Relaxed point defects in HfCr2Ga4 (I4/mmm)

Each is one defect in a periodic cell, named by the atoms that it adds and removes. Nearby atoms may have rearranged, and its site needn't be the most stable one. Unless it was free, the lattice is the bulk crystal's, which may come from another functional.

One interstitial H atom (Cr4Ga8HHf2), relaxed in r2SCAN with the lattice free:
15
Lattice="0 0 -5.2259 -6.5191 0 0 0 6.5108 0" pbc="T T T"
Cr -3.298 0.023 -3.887
Cr -0.009 3.279 -3.937
Ga -5.264 1.31 -2.616
Ga -1.269 1.299 -2.616
Hf -3.245 3.279 -2.616
Ga -5.264 5.247 -2.616
Ga -1.269 5.258 -2.616
Cr -3.298 0.023 -1.345
Cr -0.009 3.279 -1.295
Hf -6.517 0.023 -0.003
H -2.005 0.023 -0.003
Ga -4.541 2.002 -0.003
Ga -2.007 2.05 -0.003
Ga -2.007 4.508 -0.003
Ga -4.541 4.556 -0.003
